Relaxed structures: I41/a CaZnF4(112) on Cmc21 K2Se3(110)

1 cell of CaZnF4(112) on 1 of K2Se3(110), with [11-1] along [1-10]; the film is strained by +2.3% and −2.5% in the plane and +0.0% along its normal. The learned potential PET-MAD placed the film on the substrate, for up to three pairs of terminations. DFT then relaxed up to 6 Å on each side of the interface, with the rest of the substrate held and the rest of the film rigid, and the same atoms of each slab alone.

The interface (12 Ca, 48 F, 16 K, 24 Se and 12 Zn atoms), relaxed in r2SCAN+rVV10:
112
Lattice="6.4322 0 0 0 7.5783 0 0 0 56" pbc="T T F"
Se 2.405 0.722 6.656
K 5.591 0.115 6.89
Se 1.256 2.325 7.964
Se 5.319 4.904 8.74
K 2.054 5.759 8.78
Se 0.538 1.137 9.907
K 3.794 2.065 9.92
Se 4.733 6.288 10.601
Se 3.177 4.923 11.823
K 0.004 3.771 11.904
K 1.389 7.56 12.924
Se 4.647 1.134 13.005
Se 3.113 2.54 14.193
K 4.041 5.898 14.876
Se 0.87 4.923 14.958
Se 2.434 1.134 16.011
K 5.696 2.109 16.094
Se 0.191 6.329 16.776
K 1.916 3.771 18.046
Se 5.089 4.923 17.965
Se 0.127 1.134 19.146
K 3.301 7.56 19.065
Se 5.025 2.54 20.334
K 5.953 5.898 21.017
Se 2.782 4.923 21.1
Se 4.347 1.134 22.152
K 1.175 2.109 22.235
Se 2.103 6.329 22.918
Se 0.569 4.923 24.106
K 3.828 3.771 24.187
K 5.182 7.572 25.168
Se 2.019 1.154 25.357
Se 0.441 2.545 26.5
Se 4.638 4.89 27.163
K 1.416 5.905 27.153
Se 6.069 1.046 28.194
K 2.77 1.733 28.791
Se 4.121 6.302 28.98
K 6.036 3.778 29.947
Se 2.769 4.813 30.285
F 1.711 0.551 31.422
F 1.373 3.281 31.979
F 5.227 2.019 32.127
F 5.634 5.246 32.109
Zn 3.255 5.528 32.528
Ca 6.395 7.41 32.653
Ca 2.962 1.778 32.78
Zn 6.165 3.538 32.932
F 4.054 7.275 32.892
F 1.587 5.991 33.504
F 3.749 3.873 33.553
F 0.976 1.553 33.957
F 6.245 4.006 34.748
F 5.959 7.105 34.924
F 3.554 1.532 35.037
F 3.391 5.804 35.554
Ca 1.112 5.612 35.773
Zn 4.301 7.484 35.811
Zn 1.158 1.786 35.877
Ca 4.287 3.697 35.861
F 2.017 3.477 36.184
F 1.714 0.104 36.616
F 5.805 2.038 36.573
F 5.596 5.267 36.991
F 4.263 0.192 37.712
F 3.99 3.376 38.107
F 1.626 5.357 38.102
F 1.364 1.998 38.529
Ca 5.514 1.787 38.871
Zn 2.242 3.689 38.868
Zn 5.582 5.562 38.897
Ca 2.313 7.464 38.897
F 0.031 7.249 39.234
F 6.205 3.896 39.663
F 3.834 5.872 39.657
F 3.568 1.478 40.056
F 2.235 3.981 40.776
F 6.031 1.567 41.166
F 1.963 7.165 41.172
F 5.769 5.788 41.593
Ca 3.487 5.576 41.936
Zn 0.215 7.478 41.933
Zn 3.554 1.773 41.962
Ca 0.286 3.674 41.962
F 4.435 3.46 42.299
F 4.177 0.107 42.727
F 1.807 2.083 42.722
F 1.54 5.267 43.121
F 0.207 0.192 43.841
F 4.078 5.379 44.209
F 6.377 3.398 44.269
F 3.796 1.912 44.598
Ca 1.474 1.787 44.974
Zn 4.557 3.658 44.968
Zn 1.519 5.459 45.033
Ca 4.738 7.433 45.077
F 2.383 7.18 45.452
F 2.367 3.854 45.664
F 6.282 5.887 45.851
F 6.049 1.369 46.234
F 4.799 3.839 46.87
F 2.233 1.621 47.136
F 4.307 7.002 47.342
F 1.832 5.538 47.723
Zn 2.426 7.368 47.664
Ca 5.925 5.461 48.11
Zn 6.005 1.731 48.152
Ca 2.924 3.547 48.188
F 0.568 0.061 48.572
F 0.596 3.33 48.575
F 4.284 1.862 48.895
F 4.223 4.898 49.318

The slab of Cmc21 K2Se3(110) alone (16 K and 24 Se atoms), relaxed in r2SCAN+rVV10:
40
Lattice="6.4322 0 0 0 7.5783 0 0 0 38.4" pbc="T T F"
Se 2.405 0.722 7.306
K 5.591 0.115 7.54
Se 1.256 2.325 8.614
Se 5.319 4.904 9.389
K 2.054 5.759 9.43
Se 0.538 1.137 10.556
K 3.794 2.065 10.57
Se 4.733 6.288 11.25
Se 3.177 4.923 12.473
K 0.004 3.771 12.554
K 1.389 7.56 13.573
Se 4.647 1.134 13.654
Se 3.113 2.54 14.842
K 4.041 5.898 15.525
Se 0.87 4.923 15.608
Se 2.434 1.134 16.66
K 5.696 2.109 16.743
Se 0.191 6.329 17.426
Se 5.089 4.923 18.614
K 1.916 3.771 18.695
K 3.301 7.56 19.714
Se 0.127 1.134 19.795
Se 5.025 2.54 20.984
Se 2.782 4.923 21.749
K 5.953 5.898 21.666
Se 4.347 1.134 22.802
K 1.175 2.109 22.884
Se 2.103 6.329 23.567
K 3.828 3.771 24.837
Se 0.569 4.923 24.756
K 5.223 7.57 25.848
Se 2.013 1.132 25.959
Se 0.476 2.533 27.162
Se 4.665 4.926 27.846
K 1.426 5.879 27.846
Se 6.293 1.12 28.996
K 3.121 1.992 28.986
Se 4 6.153 29.779
K 6.013 3.9 30.863
Se 2.768 4.586 31.052

The strained slab of I41/a CaZnF4(112) alone (12 Ca, 48 F and 12 Zn atoms), relaxed in r2SCAN+rVV10:
72
Lattice="6.4322 0 0 0 7.5783 0 0 0 32" pbc="T T F"
F 1.569 0.574 7.113
F 1.505 3.61 7.525
F 5.213 2.143 7.857
F 5.238 5.41 7.867
Ca 2.876 1.926 8.226
Ca 6.301 0.011 8.31
Zn 6.231 3.741 8.288
F 3.959 7.51 8.675
Zn 3.369 5.686 8.76
F 1.485 6.042 9.081
F 3.554 3.854 9.277
F 0.997 1.645 9.545
F 6.174 4.1 10.198
F 5.941 7.168 10.562
F 3.439 1.614 10.742
F 3.413 5.871 10.964
Ca 1.054 5.619 11.35
Zn 4.278 0.013 11.392
Ca 4.312 3.682 11.445
Zn 1.23 1.814 11.45
F 1.992 3.558 11.811
F 5.842 2.062 12.146
F 1.711 0.093 12.207
F 5.585 5.277 12.578
F 4.252 0.202 13.298
F 3.98 3.386 13.694
F 1.615 5.367 13.688
F 1.353 2.009 14.115
Ca 5.503 1.797 14.457
Zn 2.231 3.699 14.455
Zn 5.571 5.572 14.484
Ca 2.302 7.474 14.484
F 0.02 7.26 14.821
F 6.194 3.906 15.249
F 3.824 5.883 15.244
F 3.557 1.488 15.643
F 2.224 3.991 16.363
F 6.02 1.578 16.753
F 1.952 7.175 16.759
F 5.758 5.798 17.18
Zn 3.544 1.783 17.549
Ca 0.275 3.685 17.549
Ca 3.476 5.587 17.522
Zn 0.204 7.488 17.52
F 4.425 3.47 17.885
F 4.166 0.117 18.314
F 1.796 2.093 18.309
F 1.529 5.277 18.707
F 0.197 0.202 19.428
F 4.067 5.389 19.795
F 6.366 3.408 19.856
F 3.785 1.922 20.184
Ca 1.463 1.798 20.561
Zn 4.546 3.668 20.555
Zn 1.508 5.469 20.62
Ca 4.727 7.443 20.664
F 2.372 7.19 21.039
F 2.356 3.864 21.251
F 6.272 5.897 21.437
F 6.038 1.379 21.821
F 4.789 3.849 22.457
F 2.222 1.631 22.723
F 4.296 7.012 22.929
F 1.821 5.548 23.31
Zn 2.415 7.378 23.251
Zn 5.994 1.741 23.739
Ca 5.914 5.471 23.697
Ca 2.913 3.557 23.775
F 0.557 0.071 24.159
F 0.585 3.34 24.162
F 4.273 1.872 24.481
F 4.212 4.908 24.905
